Relaxed point defects in NaCuSe2 (P21/c)

Each is one defect in a periodic cell, named by the atoms that it adds and removes. Nearby atoms may have rearranged, and its site needn't be the most stable one. Unless it was free, the lattice is the bulk crystal's, which may come from another functional.

One interstitial Se atom (Cu16Na16Se33, charge -3, atomic moments summing to 0.8 μB), relaxed in r2SCAN:
65
Lattice="-10.8333 0 0.6727 -5.4167 10.8454 0.3363 1.779 0 -12.9357" pbc="T T T"
Na -4.139 4.347 -11.825
Na -4.792 9.634 -11.573
Se -6.371 2.905 -11.402
Na -10.211 9.759 -11.401
Na -10.027 4.396 -11.277
Se -7.21 5.212 -10.944
Se -3.834 1.538 -10.787
Se -3.52 6.889 -10.721
Se -9.409 7.179 -10.607
Se -7.375 10.613 -10.572
Se -1.694 4.969 -10.472
Se -9.261 1.477 -10.034
Se -12.876 10.582 -10.018
Cu -5.441 6.029 -9.544
Cu -0.218 0.548 -9.446
Cu -7.809 3.399 -9.373
Cu -5.481 0.59 -9.253
Cu -8.174 8.749 -9.319
Cu -2.659 3.251 -9.209
Cu -10.685 6.043 -8.795
Cu -13.517 8.69 -8.73
Se -4.559 4.247 -8.109
Se -6.325 7.748 -8.124
Se -4.539 9.502 -8.057
Se -1.169 2.003 -7.855
Se -6.15 2.389 -7.791
Se -9.077 4.642 -7.715
Se -9.857 9.654 -7.721
Se -11.626 7.868 -7.497
Na -3.583 6.917 -7.043
Na -9.114 1.856 -6.911
Na -3.613 1.353 -6.825
Na -8.714 7.157 -6.609
Na -10.896 4.065 -5.522
Na -5.684 9.416 -5.422
Na -5.753 3.891 -5.313
Na -11.039 9.286 -4.975
Se -2.892 2.936 -4.358
Se -4.666 6.657 -4.284
Se -4.649 1.173 -4.097
Se -8.355 2.948 -3.951
Se -8.266 8.399 -3.971
Se -10.074 1.177 -3.829
Se -10.03 6.58 -3.834
Se -13.733 8.435 -3.675
Cu -1.005 2.084 -3.141
Cu -3.676 4.805 -3.128
Cu -6.457 2.058 -2.782
Cu -6.382 7.493 -2.811
Cu -9.102 4.761 -2.568
Cu -11.843 7.503 -2.561
Cu -9.05 10.187 -2.605
Cu -14.514 10.21 -2.262
Se -1.745 0.246 -1.757
Se -5.399 3.942 -1.698
Se -7.149 5.673 -1.47
Se -5.426 9.306 -1.536
Se -7.203 0.238 -1.426
Se -10.875 9.322 -1.322
Se -10.91 3.91 -1.196
Se -12.653 5.68 -1.242
Na -4.437 1.125 -0.504
Na -4.246 6.63 -0.504
Na -9.954 6.704 -0.261
Na -9.877 1.175 -0.012

Na in place of one Cu atom (Cu15Na17Se32, charge -2), loosely relaxed in r2SCAN:
64
Lattice="-10.8333 0 0.6727 -5.4167 10.8454 0.3363 1.779 0 -12.9357" pbc="T T T"
Na -4.866 9.586 -11.837
Na -4.572 4.2 -11.591
Na -10.031 4.147 -11.357
Se -2.979 1.429 -11.021
Na -9.998 9.902 -11.002
Se -1.833 5.227 -10.906
Se -13.034 10.5 -10.653
Se -7.255 5.119 -10.611
Se -3.693 7.036 -10.642
Se -8.936 6.944 -10.467
Se -8.896 1.625 -10.239
Se -6.867 10.41 -9.989
Cu -2.426 3.277 -9.653
Cu -5.411 6.063 -9.331
Cu 0.36 0.595 -9.203
Cu -10.743 6.088 -9.137
Cu -7.896 3.464 -9.024
Cu -7.9 8.575 -8.954
Cu -13.463 8.836 -8.891
Na -6.529 0.46 -8.631
Se -4.163 4.248 -8.292
Se -0.646 2.547 -8.215
Se -9.752 4.361 -7.797
Se -11.516 7.895 -7.804
Se -9.747 9.615 -7.819
Se -6.381 7.373 -7.615
Se -6.089 2.95 -7.539
Na -3.561 7.15 -7.168
Na -3.494 1.617 -7.012
Se -14.279 10.102 -7.008
Na -8.916 6.905 -6.57
Na -8.753 1.871 -6.471
Na -5.473 9.389 -5.781
Na -11.322 9.29 -5.169
Na -5.816 4.068 -4.992
Na -11.155 3.868 -4.935
Se -3.042 2.884 -4.304
Se -4.619 6.58 -4.212
Se -4.774 1.083 -4.111
Se -8.459 8.315 -4.024
Se -8.418 2.905 -3.869
Se -10.147 1.115 -3.775
Se -10.208 6.58 -3.804
Se -13.714 8.331 -3.546
Cu -1.137 1.996 -3.174
Cu -6.493 7.434 -3
Cu -3.741 4.747 -2.926
Cu -6.526 1.997 -2.731
Cu -9.187 4.765 -2.625
Cu -9.207 10.074 -2.612
Cu -11.887 7.472 -2.314
Cu -14.534 10.14 -2.261
Se -1.84 0.135 -1.821
Se -5.555 9.215 -1.73
Se -5.559 3.891 -1.553
Se -7.26 5.685 -1.54
Se -7.26 0.186 -1.366
Se -10.972 3.834 -1.287
Se -12.688 5.598 -1.063
Se -10.895 9.283 -1.084
Na -4.377 1.198 -0.835
Na -4.522 6.619 -0.506
Na -9.981 1.201 -0.339
Na -9.854 6.484 -0.235

Na in place of one Cu atom (Cu15Na17Se32, charge -4), loosely relaxed in r2SCAN:
64
Lattice="-10.8333 0 0.6727 -5.4167 10.8454 0.3363 1.779 0 -12.9357" pbc="T T T"
Na -4.646 4.331 -11.681
Na -4.443 9.836 -11.55
Na -10.207 4.253 -11.353
Na -9.707 9.649 -11.193
Se -12.38 9.346 -11.045
Se -3.329 1.434 -10.857
Se -1.937 5.159 -10.722
Se -9.219 1.777 -10.573
Se -7.334 5.167 -10.495
Se -3.819 6.869 -10.421
Se -9.086 6.913 -10.343
Se -7.042 10.425 -10.077
Na -6.774 0.459 -9.459
Cu 0.263 0.678 -9.482
Cu -2.624 3.232 -9.477
Cu -8.099 3.356 -9.148
Cu -5.545 5.968 -9.108
Cu -10.83 6.025 -8.936
Cu -13.327 8.649 -8.915
Cu -8.011 8.675 -8.819
Se -0.759 2.469 -8.174
Se -4.389 4.129 -8.067
Se -9.948 9.63 -7.8
Se -6.319 2.599 -7.739
Se -9.857 4.269 -7.663
Se -6.466 7.459 -7.517
Se -11.533 7.784 -7.496
Se -14.37 10.138 -7.344
Na -3.619 7.253 -7.2
Na -3.663 1.449 -7.084
Na -8.802 1.773 -6.477
Na -8.956 6.853 -6.483
Na -5.387 9.554 -5.852
Na -5.665 4.037 -5.336
Na -11.144 9.347 -5.039
Na -11.103 3.91 -4.933
Se -2.887 2.976 -4.307
Se -4.661 1.192 -4.212
Se -4.648 6.589 -4.247
Se -8.401 8.353 -3.981
Se -8.326 3.053 -3.925
Se -10.111 1.226 -3.821
Se -10.122 6.588 -3.693
Se -13.719 8.392 -3.665
Cu -1.026 2.093 -3.08
Cu -3.698 4.81 -2.986
Cu -6.417 2.125 -2.864
Cu -6.434 7.463 -2.938
Cu -9.149 10.19 -2.644
Cu -9.105 4.78 -2.484
Cu -11.901 7.545 -2.384
Cu -14.551 10.207 -2.38
Se -1.82 0.225 -1.818
Se -5.542 9.314 -1.754
Se -7.219 0.303 -1.58
Se -5.445 3.925 -1.575
Se -7.15 5.716 -1.431
Se -10.893 3.89 -1.162
Se -10.893 9.389 -1.182
Se -12.68 5.694 -1.102
Na -4.354 1.236 -0.637
Na -9.892 6.534 -0.15
Na -4.087 6.989 -0.146
Na -9.674 0.827 0.034

Na in place of one Cu atom (Cu15Na17Se32, charge -1, atomic moments summing to 0.7 μB), loosely relaxed in r2SCAN:
64
Lattice="-10.8333 0 0.6727 -5.4167 10.8454 0.3363 1.779 0 -12.9357" pbc="T T T"
Na -4.975 9.649 -11.734
Na -4.61 4.208 -11.632
Na -10.054 4.167 -11.357
Se -2.937 1.521 -11.112
Na -10.065 10.03 -11.051
Se -1.858 5.296 -10.899
Se -13.07 10.45 -10.651
Se -7.253 5.156 -10.597
Se -3.666 7.03 -10.622
Se -8.954 6.968 -10.525
Se -8.87 1.644 -10.289
Se -6.955 10.565 -9.832
Cu -2.454 3.339 -9.671
Cu 0.407 0.711 -9.262
Cu -5.414 6.085 -9.311
Cu -10.74 6.16 -9.142
Cu -7.895 3.478 -9.032
Cu -7.948 8.575 -9.034
Cu -13.467 8.858 -8.86
Na -6.607 0.493 -8.616
Se -0.632 2.641 -8.251
Se -4.181 4.269 -8.279
Se -9.777 9.661 -7.887
Se -9.759 4.4 -7.838
Se -11.516 7.944 -7.754
Se -6.323 7.554 -7.737
Se -6.115 2.991 -7.507
Na -3.534 7.098 -7.117
Se -14.495 10.038 -7.074
Na -3.515 1.589 -7.002
Na -8.856 6.928 -6.605
Na -8.806 1.825 -6.441
Na -5.478 9.292 -5.561
Na -11.17 9.196 -5.075
Na -11.163 3.842 -4.893
Na -5.802 3.977 -4.895
Se -3.025 2.838 -4.291
Se -4.596 6.539 -4.238
Se -4.763 1.053 -4.107
Se -8.432 8.278 -4.045
Se -8.418 2.867 -3.863
Se -10.143 1.088 -3.758
Se -10.186 6.534 -3.806
Se -13.691 8.307 -3.567
Cu -1.131 1.956 -3.14
Cu -6.467 7.393 -3.022
Cu -3.717 4.715 -2.925
Cu -6.526 1.966 -2.722
Cu -9.179 4.725 -2.612
Cu -9.18 10.035 -2.623
Cu -11.867 7.438 -2.329
Cu -14.514 10.103 -2.261
Se -1.815 0.07 -1.8
Se -5.53 9.169 -1.738
Se -5.546 3.87 -1.564
Se -7.245 5.658 -1.554
Se -7.238 0.143 -1.369
Se -10.968 3.811 -1.276
Se -12.675 5.577 -1.064
Se -10.876 9.253 -1.102
Na -4.335 1.206 -0.919
Na -4.519 6.617 -0.515
Na -9.963 1.172 -0.346
Na -9.83 6.473 -0.275

Na in place of one Cu atom (Cu15Na17Se32, charge -3, atomic moments summing to 0.8 μB), loosely relaxed in r2SCAN:
64
Lattice="-10.8333 0 0.6727 -5.4167 10.8454 0.3363 1.779 0 -12.9357" pbc="T T T"
Na -4.654 4.328 -11.688
Na -4.474 9.828 -11.584
Na -10.226 4.245 -11.362
Na -9.718 9.652 -11.205
Se -12.402 9.274 -11.02
Se -3.322 1.438 -10.852
Se -1.958 5.181 -10.711
Se -9.203 1.772 -10.575
Se -7.337 5.185 -10.505
Se -3.812 6.862 -10.374
Se -9.084 6.916 -10.34
Se -7.058 10.462 -10.075
Na -6.743 0.463 -9.48
Cu 0.282 0.697 -9.51
Cu -2.617 3.236 -9.482
Cu -8.095 3.365 -9.166
Cu -5.576 5.968 -9.077
Cu -10.832 6.032 -8.936
Cu -13.346 8.667 -8.901
Cu -8.016 8.687 -8.823
Se -0.744 2.486 -8.182
Se -4.386 4.124 -8.076
Se -6.3 2.619 -7.755
Se -9.963 9.646 -7.83
Se -9.862 4.266 -7.674
Se -6.442 7.511 -7.545
Se -11.513 7.793 -7.492
Se -14.409 10.128 -7.366
Na -3.596 7.236 -7.153
Na -3.644 1.443 -7.059
Na -8.788 1.77 -6.475
Na -8.936 6.851 -6.486
Na -5.385 9.546 -5.796
Na -5.64 4.017 -5.319
Na -11.122 9.334 -5.032
Na -11.107 3.922 -4.928
Se -2.901 2.968 -4.311
Se -4.661 1.192 -4.205
Se -4.636 6.592 -4.229
Se -8.402 8.353 -3.985
Se -8.337 3.036 -3.909
Se -10.092 1.237 -3.811
Se -10.116 6.594 -3.702
Se -13.728 8.38 -3.657
Cu -1.031 2.093 -3.095
Cu -3.695 4.801 -2.977
Cu -6.439 7.461 -2.934
Cu -6.418 2.119 -2.85
Cu -9.148 10.19 -2.643
Cu -9.102 4.788 -2.485
Cu -11.894 7.537 -2.387
Cu -14.546 10.203 -2.369
Se -1.819 0.23 -1.824
Se -5.551 9.321 -1.761
Se -7.219 0.293 -1.559
Se -5.447 3.924 -1.576
Se -7.149 5.716 -1.427
Se -10.906 3.902 -1.179
Se -10.896 9.385 -1.188
Se -12.665 5.678 -1.105
Na -4.357 1.235 -0.643
Na -9.89 6.555 -0.158
Na -4.138 6.946 -0.197
Na -9.673 0.799 0.03

Na in place of one Se atom (Cu16Na17Se31, charge +1), loosely relaxed in r2SCAN:
64
Lattice="-10.8333 0 0.6727 -5.4167 10.8454 0.3363 1.779 0 -12.9357" pbc="T T T"
Na -4.71 4.228 -11.986
Na -4.636 9.606 -11.542
Na -10.031 4.227 -11.449
Na -10.228 9.807 -11.341
Se -1.892 5.328 -11.031
Se -2.011 0.009 -10.919
Se -3.88 1.698 -10.562
Se -7.346 5.151 -10.49
Se -9.105 7.035 -10.529
Se -9.045 1.684 -10.212
Cu -2.156 3.195 -10.042
Se -12.797 10.738 -10.027
Se -3.518 6.804 -9.842
Cu -0.122 0.863 -9.69
Cu -5.746 6.506 -9.649
Cu -8.129 8.917 -9.377
Cu -10.817 6.21 -9.125
Cu -5.53 0.791 -9.05
Cu -8.013 3.507 -8.896
Na -4.368 4.231 -8.574
Cu -13.49 9.033 -8.53
Se -0.806 2.667 -8.221
Se -6.333 8.073 -8.052
Se -4.579 9.841 -8.078
Se -9.8 9.714 -7.818
Se -9.905 4.433 -7.742
Se -6.246 2.526 -7.568
Se -11.512 8.005 -7.624
Na -3.275 7.351 -6.872
Na -3.57 1.359 -6.829
Na -8.796 1.583 -6.625
Na -8.854 7.003 -6.574
Na -5.598 9.287 -5.232
Na -5.74 3.707 -5.022
Na -10.965 3.836 -4.857
Na -10.983 9.269 -4.922
Se -2.853 2.767 -4.358
Se -4.545 6.539 -4.314
Se -4.59 1.01 -4.049
Se -8.319 2.795 -3.915
Se -8.239 8.309 -3.945
Se -10.036 1.035 -3.779
Se -9.972 6.529 -3.803
Se -13.627 8.344 -3.565
Cu -0.985 1.893 -3.098
Cu -3.569 4.681 -3.129
Cu -6.303 7.405 -2.881
Cu -6.412 1.914 -2.761
Cu -9.013 4.669 -2.615
Cu -9.006 10.053 -2.5
Cu -11.746 7.411 -2.442
Cu -14.448 10.097 -2.188
Se -1.688 0.082 -1.674
Se -5.352 3.815 -1.735
Se -7.073 5.581 -1.528
Se -5.365 9.161 -1.516
Se -7.139 0.134 -1.375
Se -10.818 3.782 -1.289
Se -12.552 5.53 -1.198
Se -10.81 9.209 -1.174
Na -4.269 6.489 -0.719
Na -4.391 1.148 -0.594
Na -9.767 6.504 -0.276
Na -9.839 1.099 -0.117

Na in place of one Se atom (Cu16Na17Se31, charge -1), loosely relaxed in r2SCAN:
64
Lattice="-10.8333 0 0.6727 -5.4167 10.8454 0.3363 1.779 0 -12.9357" pbc="T T T"
Na -4.929 4.578 -12.097
Na -4.504 9.577 -11.894
Na -10.125 4.121 -11.32
Na -9.857 10.02 -11.191
Se -4.303 2.175 -10.927
Se -6.988 10.102 -10.93
Se -3.501 6.924 -10.818
Se -7.355 5.028 -10.433
Se -9.182 6.708 -10.242
Se -12.846 10.806 -10.188
Se -9.14 1.628 -10.01
Cu -5.724 6.704 -9.99
Cu -0.213 0.472 -9.717
Cu -2.494 2.813 -9.65
Se -2.165 5.134 -9.443
Cu -7.815 8.509 -9.431
Cu -5.476 0.847 -9.28
Cu -13.447 8.871 -8.924
Na -4.974 4.115 -8.805
Cu -8.012 3.397 -8.707
Cu -10.804 5.979 -8.465
Se -9.643 9.765 -8.164
Se -1.127 1.924 -8.109
Se -4.397 9.57 -8.085
Se -6.039 7.762 -7.901
Se -11.459 8.175 -7.733
Se -6.348 2.157 -7.432
Se -9.56 4.417 -7.306
Na -3.132 7.063 -7.07
Na -3.606 1.328 -6.83
Na -9.063 1.52 -6.701
Na -8.73 7.154 -6.662
Na -5.508 9.38 -5.337
Na -5.798 3.704 -5.103
Na -11.044 9.439 -5.065
Na -11.097 3.746 -5.03
Se -4.516 6.598 -4.386
Se -2.876 2.922 -4.339
Se -4.587 1.144 -3.998
Se -8.323 8.443 -4.049
Se -10.049 6.627 -3.892
Se -9.978 1.201 -3.834
Se -8.273 2.944 -3.788
Se -13.582 8.403 -3.687
Cu -0.956 2.061 -3.155
Cu -3.607 4.813 -3.08
Cu -6.333 7.524 -3.089
Cu -6.369 2.047 -2.631
Cu -9.109 4.834 -2.621
Cu -11.758 7.485 -2.452
Cu -9.019 10.161 -2.505
Cu -14.363 10.198 -2.34
Se -1.63 0.211 -1.805
Se -5.349 9.282 -1.763
Se -5.374 4.012 -1.665
Se -7.144 5.785 -1.668
Se -7.125 0.184 -1.378
Se -10.853 3.918 -1.225
Se -10.804 9.272 -1.193
Se -12.607 5.668 -1.114
Na -4.369 6.688 -0.681
Na -9.751 1.233 -0.152
Na -4.377 1.199 -0.229
Na -9.828 6.691 -0.049

Cu in place of one Na atom (Cu17Na15Se32, charge +2), relaxed in r2SCAN:
64
Lattice="-10.8333 0 0.6727 -5.4167 10.8454 0.3363 1.779 0 -12.9357" pbc="T T T"
Na -4.625 4.227 -11.781
Na -4.632 9.704 -11.774
Na -10.069 4.24 -11.481
Na -10.093 9.687 -11.394
Se -1.822 5.154 -10.713
Se -3.558 6.92 -10.66
Se -3.592 1.571 -10.557
Se -7.335 5.158 -10.481
Se -7.306 10.649 -10.476
Se -9.046 1.553 -10.285
Se -9.06 6.91 -10.245
Se -12.736 10.65 -10.114
Cu 0.032 0.629 -9.602
Cu -5.41 6.061 -9.387
Cu -5.425 0.689 -9.262
Cu -2.642 3.402 -9.325
Cu -8.075 8.812 -9.156
Cu -8.066 3.358 -9.041
Cu -10.826 6.092 -8.836
Cu -13.484 8.805 -8.766
Se -0.713 2.395 -8.224
Se -4.472 4.258 -8.086
Se -6.158 7.903 -8.051
Se -4.444 9.65 -8.058
Se -6.172 2.496 -7.882
Se -9.848 9.672 -7.78
Se -9.772 4.234 -7.646
Se -11.587 7.945 -7.57
Na -3.482 6.975 -7.052
Na -3.459 1.495 -6.992
Na -8.753 7.066 -6.651
Cu -9.734 2.489 -5.936
Na -5.617 9.192 -5.36
Na -5.575 3.862 -5.318
Na -11.072 9.335 -4.988
Na -11.523 4.389 -4.719
Se -2.886 2.847 -4.338
Se -4.579 1.091 -4.203
Se -4.565 6.53 -4.207
Se -8.265 2.951 -4.075
Se -10.048 1.111 -3.969
Se -8.24 8.38 -3.96
Se -9.959 6.649 -3.874
Se -13.658 8.255 -3.714
Cu -0.947 1.971 -3.26
Cu -3.603 4.693 -2.992
Cu -6.368 1.982 -2.94
Cu -6.344 7.429 -2.856
Cu -9.013 4.766 -2.756
Cu -9.028 10.158 -2.577
Cu -11.769 7.44 -2.481
Cu -14.427 10.118 -2.461
Se -1.67 0.189 -1.818
Se -5.429 3.816 -1.69
Se -5.349 9.294 -1.716
Se -7.184 0.207 -1.58
Se -7.124 5.6 -1.523
Se -10.78 3.821 -1.423
Se -10.852 9.302 -1.256
Se -12.515 5.568 -1.178
Na -4.386 1.137 -0.49
Na -4.361 6.561 -0.538
Na -9.762 6.505 -0.176
Na -9.757 1.126 -0.138

Cu in place of one Na atom (Cu17Na15Se32, charge -2), relaxed in r2SCAN:
64
Lattice="-10.8333 0 0.6727 -5.4167 10.8454 0.3363 1.779 0 -12.9357" pbc="T T T"
Na -4.712 9.693 -11.718
Na -4.695 4.376 -11.643
Na -10.013 4.316 -11.344
Na -10.006 9.747 -11.29
Se -1.978 5.422 -10.972
Se -3.619 1.627 -10.578
Se -9.074 1.571 -10.495
Se -8.957 6.995 -10.461
Se -3.77 7.126 -10.508
Se -7.208 5.156 -10.35
Se -7.215 10.639 -10.256
Se -12.739 10.677 -10.309
Cu 0.084 0.705 -9.486
Cu -2.64 3.577 -9.526
Cu -5.468 0.712 -9.313
Cu -10.839 6.209 -9.173
Cu -8.024 8.744 -9.053
Cu -8.024 3.388 -9.03
Cu -5.443 6.061 -9.005
Cu -13.514 8.951 -8.747
Se -0.745 2.658 -8.399
Cu -8.523 1.241 -7.874
Se -9.888 4.397 -7.909
Se -4.051 4.507 -7.872
Se -9.876 9.693 -7.815
Se -4.045 10.039 -7.803
Se -6.452 2.176 -7.706
Se -6.395 7.747 -7.673
Se -11.589 7.942 -7.703
Na -3.56 1.762 -7.121
Na -3.486 7.158 -7.031
Na -8.892 6.932 -6.597
Na -5.63 3.895 -5.493
Na -5.58 9.329 -5.384
Na -10.903 3.68 -5.093
Na -11.147 9.361 -5.075
Se -2.877 2.869 -4.306
Se -4.633 1.11 -4.181
Se -4.631 6.531 -4.128
Se -8.356 8.295 -3.961
Se -8.302 2.859 -3.942
Se -10.078 6.508 -3.809
Se -10.042 1.117 -3.744
Se -13.708 8.291 -3.585
Cu -1.009 2.006 -3.104
Cu -3.671 4.678 -2.947
Cu -6.391 1.985 -2.794
Cu -6.434 7.416 -2.828
Cu -9.071 4.67 -2.606
Cu -9.104 10.125 -2.62
Cu -11.823 7.412 -2.415
Cu -14.482 10.103 -2.244
Se -1.804 0.174 -1.781
Se -5.429 3.803 -1.555
Se -5.473 9.245 -1.592
Se -7.146 0.158 -1.424
Se -7.17 5.585 -1.441
Se -10.858 3.84 -1.211
Se -10.823 9.24 -1.188
Se -12.618 5.582 -1.085
Na -4.459 6.611 -0.569
Na -4.403 1.11 -0.416
Na -9.821 1.111 -0.331
Na -9.787 6.482 -0.228

Cu in place of one Na atom (Cu17Na15Se32, charge +1, atomic moments summing to 0.8 μB), relaxed in r2SCAN:
64
Lattice="-10.8333 0 0.6727 -5.4167 10.8454 0.3363 1.779 0 -12.9357" pbc="T T T"
Na -4.621 4.236 -11.76
Na -4.621 9.714 -11.751
Na -10.061 4.246 -11.467
Na -10.088 9.698 -11.381
Se -1.823 5.154 -10.737
Se -3.563 6.929 -10.685
Se -3.601 1.567 -10.594
Se -7.328 5.162 -10.487
Se -7.3 10.643 -10.483
Se -9.046 1.556 -10.3
Se -9.065 6.918 -10.286
Se -12.727 10.645 -10.117
Cu 0.028 0.638 -9.612
Cu -2.639 3.392 -9.358
Cu -5.403 6.065 -9.393
Cu -5.417 0.695 -9.271
Cu -8.082 8.804 -9.174
Cu -8.066 3.365 -9.055
Cu -10.818 6.09 -8.864
Cu -13.487 8.801 -8.775
Se -0.729 2.393 -8.22
Se -4.454 4.265 -8.09
Se -6.169 7.896 -8.051
Se -4.444 9.654 -8.067
Se -6.173 2.498 -7.891
Se -9.838 9.679 -7.781
Se -9.767 4.247 -7.645
Se -11.592 7.935 -7.584
Na -3.459 1.511 -6.99
Na -3.492 6.984 -7.045
Na -8.766 7.068 -6.649
Cu -9.715 2.468 -5.947
Na -5.601 9.208 -5.372
Na -5.583 3.844 -5.324
Na -11.055 9.316 -5.007
Na -11.48 4.354 -4.742
Se -2.882 2.856 -4.333
Se -4.587 1.089 -4.193
Se -4.577 6.529 -4.209
Se -8.256 2.96 -4.071
Se -10.06 1.105 -3.96
Se -8.235 8.382 -3.962
Se -9.965 6.642 -3.867
Se -13.658 8.266 -3.704
Cu -0.949 1.974 -3.236
Cu -3.613 4.696 -2.986
Cu -6.374 1.989 -2.914
Cu -6.343 7.435 -2.843
Cu -9.019 4.761 -2.734
Cu -9.034 10.153 -2.572
Cu -11.771 7.441 -2.478
Cu -14.433 10.123 -2.432
Se -1.678 0.187 -1.807
Se -5.427 3.82 -1.663
Se -5.35 9.288 -1.681
Se -7.181 0.208 -1.551
Se -7.132 5.607 -1.511
Se -10.783 3.821 -1.392
Se -12.525 5.574 -1.173
Se -10.849 9.293 -1.239
Na -4.386 1.128 -0.504
Na -4.37 6.545 -0.545
Na -9.77 6.501 -0.179
Na -9.761 1.117 -0.143

Cu in place of one Se atom (Cu17Na16Se31, charge +1), relaxed in r2SCAN:
64
Lattice="-10.8333 0 0.6727 -5.4167 10.8454 0.3363 1.779 0 -12.9357" pbc="T T T"
Na -4.692 4.177 -11.783
Na -10.144 9.66 -11.558
Na -4.814 9.727 -11.613
Na -10.202 4.53 -11.389
Se -2.016 5.24 -10.767
Se -7.39 5.617 -10.747
Se -3.816 6.884 -10.675
Se -7.536 10.798 -10.474
Se -12.791 10.442 -10.431
Se -3.83 1.776 -10.308
Se -9.196 7.247 -10.301
Cu -5.594 0.483 -9.416
Cu -0.427 0.57 -9.354
Cu -7.967 3.859 -9.424
Cu -5.605 6.052 -9.198
Cu -2.636 3.572 -9.148
Cu -10.962 6.275 -9.056
Se -7.708 1.612 -9.012
Cu -13.57 8.74 -8.979
Cu -8.193 8.989 -8.998
Cu -5.789 2.897 -8.715
Se -0.655 2.633 -8.228
Se -4.476 9.696 -8.233
Se -9.818 4.406 -8.094
Se -6.263 8.007 -7.916
Se -4.44 4.42 -7.745
Se -11.738 7.946 -7.587
Se -10.037 9.716 -7.619
Na -3.485 1.601 -7.009
Na -3.487 7.023 -6.982
Na -8.942 6.949 -6.67
Na -9.011 1.282 -6.449
Na -5.649 9.166 -5.252
Na -5.578 3.881 -5.138
Na -11.027 3.776 -4.884
Na -11.005 9.184 -4.854
Se -4.531 1.087 -4.264
Se -2.785 2.847 -4.284
Se -4.592 6.504 -4.091
Se -8.287 2.79 -4.029
Se -8.213 8.226 -3.95
Se -9.971 6.455 -3.855
Se -10.042 1.023 -3.749
Se -13.714 8.254 -3.652
Cu -0.952 1.957 -3.054
Cu -6.346 1.918 -2.92
Cu -3.568 4.659 -2.946
Cu -6.368 7.352 -2.707
Cu -8.961 10.1 -2.68
Cu -9.011 4.604 -2.641
Cu -11.786 7.352 -2.556
Cu -14.466 10.032 -2.245
Se -1.71 0.122 -1.718
Se -5.36 3.723 -1.659
Se -7.092 0.12 -1.53
Se -7.109 5.452 -1.451
Se -5.384 9.191 -1.504
Se -10.787 9.223 -1.393
Se -10.781 3.788 -1.207
Se -12.518 5.57 -1.13
Na -4.388 1.089 -0.571
Na -4.381 6.475 -0.512
Na -9.751 6.621 -0.458
Na -9.713 1.075 -0.297

Cu in place of one Se atom (Cu17Na16Se31, charge -1), loosely relaxed in r2SCAN:
64
Lattice="-10.8333 0 0.6727 -5.4167 10.8454 0.3363 1.779 0 -12.9357" pbc="T T T"
Na -4.653 4.532 -11.924
Na -4.687 9.676 -11.77
Na -9.959 4.292 -11.329
Na -9.993 9.841 -11.188
Se -1.877 5.309 -10.754
Se -4.27 2.038 -10.733
Se -7.167 10.411 -10.726
Se -3.609 7.084 -10.593
Se -9.235 6.988 -10.452
Se -7.096 4.837 -10.438
Se -9.113 1.588 -10.16
Se -12.837 10.68 -10.062
Cu -2.5 3.231 -9.852
Cu -0.155 0.626 -9.676
Cu -5.625 6.418 -9.625
Cu -5.852 3.112 -9.463
Cu -7.988 8.668 -9.355
Cu -5.529 0.687 -9.084
Cu -10.828 6.181 -8.894
Cu -8.159 3.403 -8.736
Cu -13.512 8.902 -8.625
Se -0.959 2.449 -8.352
Se -4.518 9.706 -7.971
Se -6.237 7.876 -7.929
Se -9.727 9.714 -7.926
Se -9.962 4.364 -7.601
Se -11.565 8.03 -7.528
Se -6.411 2.249 -7.355
Na -3.53 1.616 -7.03
Na -3.389 7.13 -7.017
Na -8.833 7.051 -6.66
Na -9.044 1.475 -6.609
Na -5.549 9.305 -5.233
Na -5.679 3.814 -5.083
Na -10.934 9.414 -5.01
Na -10.949 3.859 -4.887
Se -2.82 2.906 -4.37
Se -4.504 6.591 -4.296
Se -4.531 1.12 -4.069
Se -8.221 8.389 -3.981
Se -8.229 2.921 -3.853
Se -9.938 6.591 -3.855
Se -9.956 1.163 -3.813
Se -13.571 8.385 -3.662
Cu -0.92 2.033 -3.149
Cu -3.552 4.772 -3.052
Cu -6.276 7.484 -2.909
Cu -6.321 2.008 -2.711
Cu -8.996 4.783 -2.586
Cu -11.703 7.476 -2.487
Cu -8.98 10.151 -2.525
Cu -14.357 10.167 -2.286
Se -1.628 0.208 -1.78
Se -5.308 3.924 -1.653
Se -5.312 9.281 -1.634
Se -7.054 5.7 -1.536
Se -7.078 0.176 -1.385
Se -10.787 3.887 -1.243
Se -12.519 5.645 -1.176
Se -10.753 9.26 -1.205
Na -4.206 6.617 -0.489
Na -4.411 1.202 -0.307
Na -9.734 1.181 -0.067
Na -9.72 6.58 -0.05
